Relaxed point defects in CuHg2AlTe4 (I-4)

Each is one defect in a periodic cell, named by the atoms that it adds and removes. Nearby atoms may have rearranged, and its site needn't be the most stable one. Unless it was free, the lattice is the bulk crystal's, which may come from another functional.

Cu in place of one Te atom (Al6Cu7Hg12Te23, charge -3), relaxed in r2SCAN+rVV10:
48
Lattice="3.1412 -9.4235 -6.1942 3.1412 9.4235 -6.1942 9.4235 -3.1412 6.1942" pbc="T T T"
Cu 6.763 0.953 -10.655
Al 6.3 2.757 -9.291
Al 6.367 -2.974 -9.176
Te 8.101 -1.593 -7.81
Te 4.919 -4.503 -7.613
Te 4.621 1.863 -7.423
Hg 5.146 -7.574 -6.335
Hg 6.374 -0.07 -6.251
Cu 3.237 -3.2 -6.198
Cu 9.324 -3.168 -6.174
Hg 12.672 -0.044 -6.082
Te 7.957 -4.912 -4.847
Te 4.608 -1.635 -4.665
Te 10.779 -1.625 -4.657
Te 8.095 1.611 -4.656
Te 14.592 -4.288 -4.57
Te 4.499 4.824 -4.638
Hg 6.038 -8.294 -3.553
Al 9.422 -6.219 -3.117
Hg 6.406 -3.342 -3.146
Al 3.28 -0.003 -3.109
Al 9.442 0.007 -3.071
Hg 6.262 3.169 -3.067
Hg 12.581 -2.977 -2.908
Te 10.968 -11.145 -1.685
Te 1.664 -1.522 -1.674
Te 4.727 -5.046 -1.56
Te 11.104 -4.934 -1.51
Te 7.836 -1.405 -1.525
Te 4.721 1.441 -1.461
Te 11.014 1.424 -1.479
Te 7.857 4.974 -1.517
Te 8.011 -7.66 -1.441
Cu 6.352 -6.308 -0.03
Hg 3.338 -3.173 0.037
Hg 9.508 -3.137 0.006
Cu 6.31 0.009 -0.007
Hg 9.612 3.406 0.126
Cu 12.459 0.108 0.181
Te 7.665 -4.729 1.489
Te 7.709 1.648 1.466
Te 11.364 -7.933 1.556
Te 11.166 -1.534 1.643
Te 4.85 -1.415 1.569
Hg 9.464 -6.409 2.946
Al 6.22 -3.095 2.972
Hg 9.47 0.256 3.199
Cu 9.513 -3.138 5.736

Cu in place of one Te atom (Al6Cu7Hg12Te23, charge -2, atomic moments summing to 0.6 μB), relaxed in r2SCAN+rVV10:
48
Lattice="3.1412 -9.4235 -6.1942 3.1412 9.4235 -6.1942 9.4235 -3.1412 6.1942" pbc="T T T"
Cu 6.684 0.961 -10.659
Al 6.384 -3.027 -9.204
Al 6.375 2.846 -9.244
Te 8.083 -1.685 -7.753
Te 4.92 -4.525 -7.633
Te 4.689 1.828 -7.471
Hg 5.179 -7.518 -6.212
Cu 3.231 -3.222 -6.228
Hg 6.37 -0.121 -6.192
Cu 9.36 -3.24 -6.137
Hg 12.63 -0.091 -6.103
Cu 3.094 3.241 -6.075
Te 7.926 -4.943 -4.855
Te 4.578 -1.663 -4.664
Te 8.112 1.604 -4.683
Te 4.545 4.792 -4.657
Te 14.593 -4.365 -4.612
Te 10.778 -1.653 -4.639
Al 9.445 -6.215 -3.164
Hg 6.451 -3.302 -3.156
Al 3.285 0.014 -3.129
Al 9.454 0.017 -3.074
Hg 6.285 3.134 -3.07
Hg 5.592 -8.326 -2.962
Hg 12.615 -3.026 -2.932
Te 11 -11.115 -1.705
Te 1.671 -1.487 -1.676
Te 7.874 4.988 -1.551
Te 7.997 -7.662 -1.501
Te 4.73 -4.94 -1.528
Te 11.096 -4.948 -1.516
Te 7.837 -1.376 -1.526
Te 4.709 1.448 -1.46
Te 11.079 1.433 -1.525
Cu 6.345 -6.296 -0.067
Hg 9.499 -3.127 -0.022
Cu 6.292 0.023 0
Hg 9.591 3.355 -0.01
Hg 3.321 -3.07 0.094
Te 7.75 1.658 1.429
Te 11.367 -7.979 1.51
Te 7.658 -4.706 1.465
Te 11.203 -1.531 1.577
Te 4.819 -1.313 1.633
Hg 9.511 -6.357 2.896
Al 6.23 -3.05 2.95
Hg 9.52 0.245 3.13
Cu 9.507 -3.124 5.741

Cu in place of one Al atom (Al5Cu7Hg12Te24, charge -2), relaxed in r2SCAN+rVV10:
48
Lattice="3.1412 -9.4235 -6.1942 3.1412 9.4235 -6.1942 9.4235 -3.1412 6.1942" pbc="T T T"
Al 6.281 -3.141 -9.296
Cu 6.268 3.135 -9.297
Te 4.71 -4.504 -7.686
Te 7.861 -1.753 -7.715
Te 4.727 1.857 -7.733
Cu 9.416 -3.129 -6.216
Hg 6.167 0.035 -6.238
Hg 6.232 -6.384 -6.084
Te 4.4 -7.853 -4.651
Te 8.039 -4.673 -4.697
Te 14.328 -4.662 -4.661
Te 4.513 -1.638 -4.66
Te 10.802 -1.592 -4.696
Te 8.063 1.57 -4.709
Te 4.503 4.701 -4.698
Hg 6.198 -9.377 -3.211
Al 9.389 -6.278 -3.119
Al 3.149 -0.027 -3.101
Al 9.442 0.002 -3.114
Hg 6.302 3.141 -3.128
Hg 6.239 -3.223 -2.955
Hg 12.599 -3.053 -2.975
Te 7.798 -7.66 -1.553
Te 4.687 -5.018 -1.552
Te 10.983 -11.197 -1.482
Te 10.992 -4.91 -1.542
Te 1.562 -1.379 -1.505
Te 7.85 -1.36 -1.521
Te 4.741 1.378 -1.534
Te 11.041 1.382 -1.538
Te 7.837 4.912 -1.515
Hg 3.243 -3.203 -0.067
Cu 6.277 -6.262 -0.023
Cu 12.524 -6.279 -0.017
Hg 9.417 -3.157 0.031
Cu 0.02 -0.002 -0.008
Cu 6.286 0.004 -0.014
Cu 12.567 -0.027 -0.015
Hg 9.458 3.129 0.025
Hg 9.453 -9.299 0.078
Te 11.29 -7.863 1.531
Te 7.64 -4.753 1.534
Te 4.92 -1.541 1.515
Te 11.194 -1.546 1.531
Te 7.652 1.541 1.523
Hg 9.543 -6.315 2.999
Al 6.287 -3.131 3.092
Hg 9.43 -0.013 3.164

Cu in place of one Al atom (Al5Cu7Hg12Te24, charge -1, atomic moments summing to 0.8 μB), relaxed in r2SCAN+rVV10:
48
Lattice="3.1412 -9.4235 -6.1942 3.1412 9.4235 -6.1942 9.4235 -3.1412 6.1942" pbc="T T T"
Al 6.286 -3.135 -9.302
Cu 6.268 3.132 -9.29
Te 4.713 -4.5 -7.699
Te 7.861 -1.742 -7.711
Te 4.722 1.848 -7.738
Cu 9.415 -3.128 -6.218
Hg 6.166 0.028 -6.213
Hg 6.234 -6.375 -6.095
Te 4.394 -7.846 -4.669
Te 8.044 -4.676 -4.702
Te 14.326 -4.659 -4.666
Te 4.51 -1.638 -4.652
Te 10.799 -1.599 -4.693
Te 8.063 1.573 -4.713
Te 4.507 4.697 -4.702
Hg 6.195 -9.378 -3.194
Al 9.4 -6.281 -3.118
Al 3.148 -0.018 -3.092
Al 9.44 0 -3.109
Hg 6.299 3.138 -3.133
Hg 6.26 -3.22 -2.975
Hg 12.596 -3.063 -2.983
Te 7.796 -7.66 -1.552
Te 4.696 -5 -1.561
Te 10.983 -11.191 -1.496
Te 10.998 -4.911 -1.532
Te 1.56 -1.384 -1.498
Te 7.847 -1.363 -1.516
Te 4.745 1.385 -1.527
Te 11.046 1.381 -1.536
Te 7.827 4.906 -1.518
Cu 6.277 -6.261 -0.025
Cu 12.536 -6.284 -0.019
Hg 3.239 -3.201 -0.043
Hg 9.42 -3.152 0.036
Cu 0.009 0.001 -0.017
Cu 6.286 0.001 -0.016
Cu 12.566 -0.029 -0.013
Hg 9.453 3.134 0.029
Hg 9.446 -9.321 0.084
Te 11.297 -7.866 1.518
Te 7.643 -4.755 1.529
Te 4.915 -1.535 1.514
Te 11.194 -1.545 1.53
Te 7.656 1.537 1.518
Hg 9.534 -6.32 3.02
Al 6.279 -3.136 3.098
Hg 9.43 -0.005 3.154

Hg in place of one Te atom (Al6Cu6Hg13Te23, charge +2), loosely relaxed in r2SCAN+rVV10:
48
Lattice="3.1412 -9.4235 -6.1942 3.1412 9.4235 -6.1942 9.4235 -3.1412 6.1942" pbc="T T T"
Al 6.266 -3.144 -9.287
Al 6.181 3.189 -9.178
Hg 9.651 -0.235 -9.094
Te 4.657 -4.534 -7.694
Te 7.789 -1.726 -7.677
Te 4.631 1.752 -7.662
Hg 6.562 -6.134 -6.491
Cu 9.324 -3.121 -6.168
Hg 6.221 0.036 -6.063
Hg 12.472 0.007 -6.097
Hg 6.266 6.181 -6.059
Te 4.454 -1.614 -4.659
Te 10.736 -1.618 -4.654
Te 8.067 1.608 -4.678
Hg 4.227 -8.131 -4.587
Te 7.993 -4.666 -4.608
Te 14.282 -4.685 -4.628
Te 4.473 4.63 -4.623
Al 9.435 -6.288 -3.115
Al 3.111 0.01 -3.098
Al 9.419 0.018 -3.077
Hg 6.338 3.129 -3.071
Al 9.45 6.263 -3.057
Hg 6.214 -3.069 -3.018
Hg 12.484 -3.14 -3.044
Te 10.991 -11.135 -1.475
Te 7.814 -7.631 -1.523
Te 11 -4.956 -1.484
Te 4.726 -4.937 -1.503
Te 7.859 -1.382 -1.491
Te 4.794 1.27 -1.513
Te 11.028 1.388 -1.509
Te 7.774 4.978 -1.489
Te 1.632 -1.4 -1.439
Cu 12.351 6.016 -0.209
Hg 9.363 3.149 -0.092
Cu 6.286 -6.276 0.002
Cu 12.554 -6.306 0.008
Hg 9.418 -3.177 0.021
Cu 6.353 -0.019 0.028
Cu 12.505 0.014 0.026
Te 11.213 -7.862 1.507
Te 7.658 -4.757 1.539
Te 4.969 -1.587 1.476
Te 11.169 -1.554 1.522
Te 7.673 1.559 1.513
Hg 9.441 -6.258 3.138
Hg 9.407 -0.023 3.074

Hg in place of one Te atom (Al6Cu6Hg13Te23, charge -2), relaxed in r2SCAN+rVV10:
48
Lattice="3.1412 -9.4235 -6.1942 3.1412 9.4235 -6.1942 9.4235 -3.1412 6.1942" pbc="T T T"
Al 6.33 -3.148 -9.224
Al 6.39 2.967 -9.05
Te 8.033 -1.631 -7.934
Te 4.928 -4.591 -7.56
Te 4.647 1.764 -7.502
Cu 9.384 -3.109 -6.302
Cu 3.252 -3.222 -6.203
Hg 6.395 -0.153 -6.209
Hg 5.946 -7.083 -5.633
Hg 3.196 -7.929 -5.02
Te 8.081 -4.78 -4.834
Te 8.18 1.562 -4.755
Te 14.321 -4.769 -4.697
Te 4.586 -1.653 -4.658
Te 10.837 -1.655 -4.715
Te 4.535 4.709 -4.668
Hg 6.352 3.056 -3.161
Al 9.47 -6.221 -3.14
Hg 6.455 -3.264 -3.142
Hg 12.656 -3.102 -3.051
Al 3.29 0.034 -3.12
Al 9.491 -0.03 -3.129
Hg 5.383 -8.063 -2.843
Te 10.957 -11.163 -1.725
Te 11.06 1.401 -1.56
Te 7.843 4.937 -1.611
Te 8.008 -7.698 -1.541
Te 11.138 -4.962 -1.519
Te 1.7 -1.366 -1.531
Te 7.894 -1.387 -1.524
Te 4.825 1.396 -1.532
Te 4.763 -4.81 -1.409
Cu 12.205 5.865 -0.501
Cu 6.412 -6.291 -0.095
Hg 9.355 3.121 -0.07
Hg 9.528 -3.17 -0.042
Cu 6.291 -0.065 -0.008
Hg 9.568 -9.431 0.12
Cu 12.495 0.064 0.073
Hg 3.272 -3.037 0.222
Te 7.7 -4.726 1.479
Te 7.683 1.52 1.509
Te 11.376 -7.871 1.629
Te 11.205 -1.553 1.564
Te 4.813 -1.299 1.685
Al 6.206 -3.09 2.912
Hg 9.538 -6.234 3.061
Hg 9.574 0.18 3.181

Hg in place of one Al atom (Al5Cu6Hg13Te24, charge -1), relaxed in r2SCAN+rVV10:
48
Lattice="3.1412 -9.4235 -6.1942 3.1412 9.4235 -6.1942 9.4235 -3.1412 6.1942" pbc="T T T"
Al 6.28 -3.134 -9.301
Hg 6.286 3.124 -9.28
Te 4.701 -4.495 -7.702
Te 7.867 -1.759 -7.718
Te 4.576 1.705 -7.573
Hg 6.294 -6.315 -6.17
Cu 9.417 -3.131 -6.22
Hg 6.241 -0.023 -6.165
Te 4.559 -7.99 -4.816
Te 8.041 -4.661 -4.702
Te 14.33 -4.668 -4.676
Te 4.503 -1.653 -4.653
Te 10.787 -1.595 -4.7
Te 8.078 1.577 -4.701
Te 4.501 4.691 -4.682
Hg 6.255 -9.423 -3.154
Al 9.379 -6.284 -3.13
Hg 12.564 -3.105 -3.06
Al 3.152 -0.025 -3.102
Al 9.451 0.008 -3.107
Hg 6.314 3.138 -3.122
Hg 6.295 -3.157 -3.006
Te 7.787 -7.652 -1.56
Te 10.967 -4.897 -1.57
Te 4.76 1.368 -1.55
Te 10.979 -11.206 -1.496
Te 1.568 -1.407 -1.529
Te 7.867 -1.34 -1.51
Te 11.03 1.387 -1.518
Te 7.83 4.915 -1.517
Te 4.834 -4.857 -1.384
Cu 12.546 -6.224 -0.077
Hg 9.396 -9.378 0.006
Cu 6.344 -6.286 0.04
Hg 3.178 -3.141 0.027
Hg 9.423 -3.149 0.023
Cu 6.293 0.01 -0.02
Hg 9.433 3.139 0.026
Cu 12.497 0.002 0.055
Te 11.146 -7.746 1.377
Te 4.947 -1.528 1.522
Te 7.644 1.545 1.518
Te 7.671 -4.738 1.557
Te 11.158 -1.552 1.57
Hg 9.485 -6.313 3.061
Al 6.28 -3.141 3.09
Hg 9.399 0.004 3.167
Cu 9.411 -3.197 6.123

Al in place of one Te atom (Al7Cu6Hg12Te23, charge +1), loosely relaxed in r2SCAN+rVV10:
48
Lattice="3.1412 -9.4235 -6.1942 3.1412 9.4235 -6.1942 9.4235 -3.1412 6.1942" pbc="T T T"
Al 6.348 -3.091 -9.255
Al 6.205 3.009 -9.181
Te 4.774 -4.452 -7.673
Te 7.934 -1.755 -7.648
Te 4.604 1.793 -7.524
Hg 5.762 -6.851 -6.184
Cu 9.384 -3.24 -6.127
Hg 6.279 -0.045 -6.11
Hg 12.496 0.006 -6.082
Te 7.911 -4.899 -4.858
Te 4.503 -1.648 -4.658
Te 8.12 1.604 -4.727
Te 4.541 4.732 -4.663
Al 4.249 -8.111 -4.613
Te 14.439 -4.508 -4.609
Te 10.749 -1.648 -4.646
Hg 6.091 -9.313 -3.195
Al 9.403 -6.271 -3.171
Hg 6.378 -3.259 -3.188
Al 9.423 0.02 -3.081
Al 3.239 0.053 -3.118
Hg 6.375 3.15 -3.138
Hg 12.543 -3.067 -2.972
Te 7.841 -7.684 -1.584
Te 4.728 -4.935 -1.55
Te 7.824 -1.409 -1.558
Te 4.812 1.44 -1.554
Te 7.858 4.998 -1.551
Te 11.062 -11.046 -1.53
Te 11.012 -4.947 -1.53
Te 1.693 -1.392 -1.533
Te 11.048 1.434 -1.524
Cu 6.331 -6.27 -0.083
Cu 6.326 0.011 -0.065
Cu 12.55 -6.308 -0.014
Hg 9.467 -3.117 -0.006
Hg 9.472 3.266 -0.032
Hg 3.278 -3.152 0.112
Cu 12.485 0.097 0.096
Te 7.706 1.602 1.436
Te 11.248 -7.881 1.518
Te 7.658 -4.708 1.48
Te 4.963 -1.436 1.537
Te 11.177 -1.52 1.556
Hg 9.465 -6.23 3.064
Al 6.354 -3.069 3.1
Hg 9.498 0.187 3.093
Cu 9.361 -3.265 5.957

Al in place of one Te atom (Al7Cu6Hg12Te23, charge -1), loosely relaxed in r2SCAN+rVV10:
48
Lattice="3.1412 -9.4235 -6.1942 3.1412 9.4235 -6.1942 9.4235 -3.1412 6.1942" pbc="T T T"
Al 6.094 3.009 -9.31
Al 6.393 -3.043 -9.214
Te 4.813 -4.442 -7.675
Te 8.039 -1.759 -7.67
Te 4.652 1.769 -7.498
Hg 5.732 -7.001 -6.282
Hg 6.373 -0.108 -6.156
Cu 9.339 -3.294 -6.095
Hg 12.572 -0.013 -6.08
Cu 3.105 3.198 -6.084
Te 7.885 -4.972 -4.826
Al 4.058 -8.058 -4.7
Te 10.754 -1.651 -4.656
Te 4.538 -1.648 -4.673
Te 8.109 1.604 -4.687
Te 4.535 4.756 -4.652
Te 14.504 -4.452 -4.593
Hg 5.918 -8.926 -3.269
Hg 6.373 -3.3 -3.156
Al 9.384 -6.292 -3.14
Al 3.246 0.02 -3.132
Al 9.447 0.01 -3.076
Hg 6.365 3.201 -3.098
Hg 12.541 -3.031 -2.948
Te 11.025 -11.077 -1.609
Te 4.691 -5.021 -1.594
Te 7.838 -1.416 -1.553
Te 4.837 1.386 -1.569
Te 7.896 -7.718 -1.52
Te 11.021 -4.948 -1.545
Te 1.724 -1.399 -1.505
Te 11.063 1.415 -1.497
Te 7.886 4.988 -1.498
Cu 6.32 -6.307 -0.076
Cu 12.575 -6.293 -0.025
Hg 9.466 -3.149 -0.009
Cu 6.347 -0.017 -0.009
Hg 9.542 3.276 0.018
Hg 3.379 -3.197 0.115
Te 11.17 -7.766 1.543
Te 7.621 -4.712 1.477
Te 7.717 1.612 1.454
Te 11.177 -1.544 1.57
Te 4.902 -1.403 1.593
Al 6.281 -3.063 3.036
Hg 9.431 -6.162 3.097
Hg 9.519 0.199 3.116
Cu 9.349 -3.245 5.874

Al in place of one Te atom (Al7Cu6Hg12Te23, charge -3), relaxed in r2SCAN+rVV10:
48
Lattice="3.1412 -9.4235 -6.1942 3.1412 9.4235 -6.1942 9.4235 -3.1412 6.1942" pbc="T T T"
Al 6.279 -3.098 -9.283
Te 4.787 -4.474 -7.683
Te 7.937 -1.814 -7.72
Te 4.687 1.842 -7.603
Hg 6.336 -0.047 -6.261
Cu 9.502 -3.156 -6.212
Cu 3.196 -3.114 -6.222
Hg 5.933 -6.491 -5.616
Al 4.121 -8.058 -4.852
Te 8.134 -4.713 -4.725
Te 14.367 -4.619 -4.718
Te 4.557 -1.592 -4.657
Te 10.848 -1.57 -4.697
Te 8.087 1.593 -4.698
Te 4.513 4.726 -4.672
Hg 5.912 -9.126 -3.458
Al 3.227 -6.438 -3.188
Al 9.409 -6.275 -3.065
Hg 6.348 -3.246 -3.105
Al 3.203 0.024 -3.085
Al 9.459 0.003 -3.115
Hg 6.274 3.104 -3.056
Hg 12.64 -3.057 -3.032
Te 10.99 -11.209 -1.562
Te 7.825 -7.71 -1.569
Te 1.584 -1.395 -1.561
Te 4.715 -4.951 -1.533
Te 11.057 -4.897 -1.529
Te 7.849 -1.365 -1.541
Te 11.002 1.405 -1.508
Te 4.673 1.452 -1.465
Te 7.903 4.888 -1.539
Cu 6.319 -6.302 -0.063
Cu 6.243 -0.01 -0.077
Hg 9.497 -9.323 -0.002
Hg 3.247 -3.123 0.033
Hg 9.438 -3.15 0.014
Cu 12.514 0.039 0.055
Hg 9.404 3.117 0.192
Te 11.278 -7.804 1.519
Te 7.656 -4.771 1.488
Te 4.928 -1.504 1.546
Te 11.175 -1.539 1.56
Te 7.582 1.48 1.558
Al 6.287 -3.128 3.014
Hg 9.488 -6.307 3.059
Hg 9.464 0.083 3.227
Cu 9.391 -3.208 6.014

Al in place of one Te atom (Al7Cu6Hg12Te23, charge -2, atomic moments summing to 0.5 μB), relaxed in r2SCAN+rVV10:
48
Lattice="3.1412 -9.4235 -6.1942 3.1412 9.4235 -6.1942 9.4235 -3.1412 6.1942" pbc="T T T"
Al 6.232 3.002 -9.358
Al 6.324 -3.082 -9.25
Te 4.791 -4.459 -7.679
Te 7.982 -1.787 -7.713
Te 4.666 1.809 -7.57
Cu 9.416 -3.213 -6.158
Cu 3.167 -3.135 -6.219
Hg 6.354 -0.073 -6.231
Hg 5.916 -6.735 -5.974
Al 4.126 -8.039 -4.79
Te 8.012 -4.838 -4.78
Te 14.387 -4.596 -4.662
Te 4.544 -1.615 -4.675
Te 10.801 -1.616 -4.679
Te 8.104 1.594 -4.709
Te 4.521 4.737 -4.668
Hg 5.935 -8.964 -3.322
Al 9.4 -6.284 -3.103
Hg 6.348 -3.269 -3.141
Al 3.224 0.024 -3.109
Al 9.448 0.002 -3.105
Hg 6.328 3.154 -3.104
Hg 12.599 -3.06 -3.009
Te 11.005 -11.147 -1.564
Te 4.703 -4.981 -1.564
Te 7.845 -1.4 -1.554
Te 7.883 -7.703 -1.518
Te 11.042 -4.921 -1.541
Te 1.651 -1.379 -1.515
Te 4.791 1.407 -1.539
Te 11.02 1.4 -1.503
Te 7.883 4.932 -1.522
Cu 6.322 -6.289 -0.067
Hg 9.463 -3.148 -0.008
Cu 6.295 -0.04 -0.042
Hg 9.478 -9.382 0.09
Hg 3.299 -3.152 0.072
Cu 12.52 0.046 0.077
Hg 9.442 3.175 0.104
Te 7.642 -4.73 1.486
Te 7.641 1.529 1.509
Te 11.217 -7.761 1.555
Te 4.904 -1.455 1.581
Te 11.175 -1.539 1.565
Al 6.279 -3.097 3.035
Hg 9.438 -6.228 3.101
Hg 9.481 0.13 3.184
Cu 9.356 -3.228 5.996

Al in place of one Cu atom (Al7Cu5Hg12Te24, charge +2), relaxed in r2SCAN+rVV10:
48
Lattice="3.1412 -9.4235 -6.1942 3.1412 9.4235 -6.1942 9.4235 -3.1412 6.1942" pbc="T T T"
Al 6.328 -3.132 -9.3
Al 6.226 3.148 -9.293
Hg 9.519 -0.112 -9.201
Te 4.698 -4.452 -7.704
Te 7.846 -1.749 -7.687
Te 4.701 1.765 -7.684
Hg 6.384 -6.21 -6.315
Cu 9.382 -3.147 -6.214
Hg 6.265 -0.005 -6.105
Hg 12.49 0.097 -6.049
Hg 6.354 6.165 -6.035
Te 4.587 -7.844 -4.665
Te 8.039 -4.668 -4.671
Te 14.247 -4.704 -4.665
Te 4.472 -1.597 -4.65
Te 10.746 -1.609 -4.71
Te 8.07 1.611 -4.703
Te 4.482 4.642 -4.661
Al 9.423 -6.278 -3.127
Hg 6.275 -3.118 -3.074
Al 3.144 0.049 -3.105
Al 9.398 -0.005 -3.116
Hg 6.313 3.116 -3.102
Hg 12.451 3.08 -3.143
Al 9.428 6.215 -3.116
Hg 12.469 -3.025 -3.006
Te 10.984 -11.115 -1.545
Te 7.828 -7.639 -1.534
Te 4.719 -4.919 -1.546
Te 11.018 -4.923 -1.532
Te 1.583 -1.449 -1.524
Te 7.829 -1.369 -1.516
Te 11.012 1.326 -1.51
Te 4.765 1.352 -1.517
Te 7.795 4.931 -1.525
Hg 9.339 3.078 -0.121
Cu 6.265 -6.28 -0.047
Cu 12.567 -6.249 -0.015
Hg 9.427 -3.152 -0.03
Cu 6.308 -0.003 -0.01
Cu 12.564 -0.018 -0.01
Te 11.212 -7.778 1.512
Te 7.646 -4.75 1.465
Te 4.967 -1.552 1.505
Te 11.187 -1.558 1.486
Te 7.655 1.531 1.515
Hg 9.545 0.085 3.035
Al 9.418 -3.136 6.184

Hg in place of one Cu atom (Al12Cu11Hg25Te48, charge +1), relaxed in r2SCAN+rVV10:
96
Lattice="-9.4235 -9.4235 -6.1942 9.4235 -9.4235 -6.1942 6.2823 -6.2823 12.3885" pbc="T T T"
Te 1.544 -17.184 -10.732
Al -0.014 -15.663 -9.253
Te -1.576 -17.067 -7.686
Te 1.59 -14.322 -7.675
Hg 6.193 -12.633 -6.273
Cu -3.138 -15.707 -6.191
Cu 3.133 -15.708 -6.193
Hg -0.007 -12.555 -6.157
Te 4.495 -20.433 -4.707
Te 1.777 -17.252 -4.684
Te -1.775 -14.168 -4.678
Te 4.485 -14.179 -4.665
Te -4.476 -10.965 -4.691
Te 1.779 -10.953 -4.677
Te -1.775 -7.889 -4.684
Te 4.477 -7.885 -4.679
Te 7.886 -11.083 -4.551
Al 3.145 -18.844 -3.101
Hg 0.008 -15.708 -3.09
Hg 6.283 -15.71 -3.092
Al -3.126 -12.572 -3.092
Al 3.135 -12.556 -3.097
Al 9.431 -12.605 -3.06
Hg 0.002 -9.425 -3.087
Al -3.138 -6.297 -3.104
Al 3.122 -6.276 -3.089
Hg -6.181 -9.517 -2.99
Hg 6.192 -9.346 -2.987
Te 1.528 -20.196 -1.531
Te 4.743 -17.493 -1.524
Te -4.735 -13.919 -1.512
Te 1.555 -13.934 -1.517
Te 7.816 -13.947 -1.494
Te -1.541 -11.202 -1.514
Te 4.71 -11.208 -1.48
Te 11 -11.209 -1.493
Te -4.717 -7.634 -1.487
Te 1.541 -7.648 -1.507
Te -1.542 -4.938 -1.503
Te 4.753 -4.936 -1.523
Hg 6.284 -25.113 -0.004
Cu -0.004 -18.836 -0.014
Cu 6.278 -18.841 -0.007
Hg -3.128 -15.703 -0.023
Hg 3.161 -15.707 -0.016
Hg 9.403 -15.738 -0.002
Cu 0.013 -12.566 -0.019
Cu 6.279 -12.566 0.001
Hg -3.121 -9.431 0.008
Hg 3.124 -9.418 0.031
Hg 9.418 -9.43 0.04
Cu 0.001 -6.295 0.007
Hg 3.203 -3.227 0.106
Te 4.926 -20.377 1.517
Te 1.388 -17.303 1.483
Te 7.635 -17.316 1.517
Te -1.351 -14.114 1.491
Te 4.92 -14.115 1.506
Te 11.169 -14.116 1.484
Te 1.355 -11.03 1.518
Te 7.637 -11.025 1.513
Te -1.364 -7.828 1.521
Te 4.92 -7.827 1.508
Te 1.355 -4.761 1.531
Hg -3.059 -12.478 3.012
Hg 9.403 -18.859 3.094
Hg 3.133 -18.837 3.113
Al 0.044 -15.693 3.056
Al 6.279 -15.709 3.093
Al 12.521 -15.719 3.056
Hg 3.157 -12.559 3.081
Hg 9.417 -12.567 3.097
Al 0.015 -9.416 3.096
Al 6.279 -9.424 3.095
Hg 3.168 -6.294 3.12
Te 14.03 -14.163 4.548
Te -1.47 -17.242 4.553
Te 4.698 -17.081 4.68
Te 10.952 -17.059 4.672
Te 1.615 -14.354 4.668
Te 7.874 -14.345 4.668
Te -1.59 -10.768 4.689
Te 4.69 -10.795 4.678
Te 1.603 -8.061 4.684
Te 7.877 -8.06 4.672
Hg 0.085 -12.504 6.109
Cu 3.161 -15.71 6.174
Cu 9.407 -15.699 6.182
Hg 6.273 -12.584 6.183
Cu 3.154 -9.425 6.176
Cu 3.136 -3.15 6.192
Hg 12.483 -12.482 6.298
Te 8.066 -10.984 7.672
Te 1.798 -10.946 7.719
Te 4.505 -7.86 7.682
Hg 6.206 -9.509 9.201

One Cu vacancy (Al12Cu11Hg24Te48, charge -1), relaxed in r2SCAN+rVV10:
95
Lattice="-9.4235 -9.4235 -6.1942 9.4235 -9.4235 -6.1942 6.2823 -6.2823 12.3885" pbc="T T T"
Te 1.222 -17.366 -10.934
Al 0.035 -15.713 -9.303
Te -1.602 -17.053 -7.72
Te 1.6 -14.332 -7.704
Cu 3.147 -15.703 -6.203
Hg -0.002 -12.566 -6.185
Cu -3.161 -9.419 -6.189
Hg 6.347 -12.512 -6.093
Te 8.194 -10.906 -4.751
Te 4.508 -20.462 -4.663
Te 1.776 -17.247 -4.685
Te -1.789 -14.157 -4.677
Te 4.512 -14.147 -4.691
Te -4.54 -10.961 -4.677
Te 1.777 -10.965 -4.681
Te -1.787 -7.878 -4.672
Te 4.528 -7.882 -4.674
Hg 6.372 -9.486 -3.157
Al 3.136 -18.853 -3.1
Hg -0.006 -15.706 -3.09
Hg 6.281 -15.711 -3.098
Al -3.166 -12.552 -3.103
Al 3.146 -12.562 -3.094
Al 9.383 -12.55 -3.106
Hg -0.002 -9.424 -3.083
Hg -6.362 -9.349 -3.148
Al -3.138 -6.265 -3.085
Al 3.154 -6.288 -3.105
Te 1.559 -20.224 -1.504
Te 4.739 -17.493 -1.514
Te -4.738 -13.934 -1.508
Te 1.549 -13.926 -1.509
Te 7.819 -13.937 -1.505
Te -1.556 -11.207 -1.511
Te 4.747 -11.185 -1.53
Te 11.014 -11.201 -1.525
Te -4.741 -7.653 -1.524
Te 1.543 -7.635 -1.512
Te -1.552 -4.89 -1.517
Te 4.706 -4.905 -1.496
Hg 3.068 -3.066 -0.079
Cu 6.291 -18.87 -0.011
Hg 3.145 -15.715 0.007
Hg 9.41 -15.72 0.015
Cu -0.008 -12.568 0.005
Cu 6.274 -12.556 -0.005
Cu 12.557 -12.556 -0.009
Hg -3.159 -9.431 0.014
Hg 3.135 -9.427 -0.002
Hg 9.417 -9.416 -0.025
Cu -0.009 -6.262 -0.007
Cu 6.274 -6.276 -0.012
Te 4.911 -20.407 1.506
Te 1.372 -17.314 1.513
Te 7.634 -17.316 1.522
Te -1.363 -14.109 1.525
Te 4.915 -14.104 1.518
Te 11.189 -14.106 1.502
Te 1.365 -11.02 1.514
Te 7.645 -11.014 1.512
Te -1.364 -7.829 1.503
Te 4.914 -7.826 1.513
Te 1.36 -4.717 1.509
Hg 3.151 -18.872 3.104
Hg 9.449 -18.833 3.122
Al -0.015 -15.745 3.107
Al 6.278 -15.707 3.104
Al 12.576 -15.665 3.109
Hg 3.126 -12.575 3.129
Hg 9.422 -12.564 3.104
Al -0.017 -9.436 3.102
Al 6.278 -9.423 3.099
Hg 3.123 -6.273 3.091
Hg -3.204 -12.646 3.172
Te 4.679 -17.066 4.691
Te 10.994 -17.07 4.69
Te -1.665 -16.929 4.744
Te 14.217 -14.475 4.75
Te 1.569 -14.34 4.69
Te 7.873 -14.34 4.691
Te -1.59 -10.822 4.677
Te 4.683 -10.784 4.688
Te 1.584 -8.064 4.679
Te 7.867 -8.06 4.689
Hg 12.618 -12.636 6.119
Cu 9.439 -15.705 6.192
Hg 6.279 -12.562 6.222
Cu 3.13 -9.421 6.201
Cu 9.424 -9.429 6.189
Hg 6.266 -6.286 6.237
Hg -0.066 -12.63 6.304
Te 1.762 -10.982 7.699
Te 8.052 -10.956 7.725
Te 4.49 -7.889 7.727
Hg 6.349 -9.352 9.364
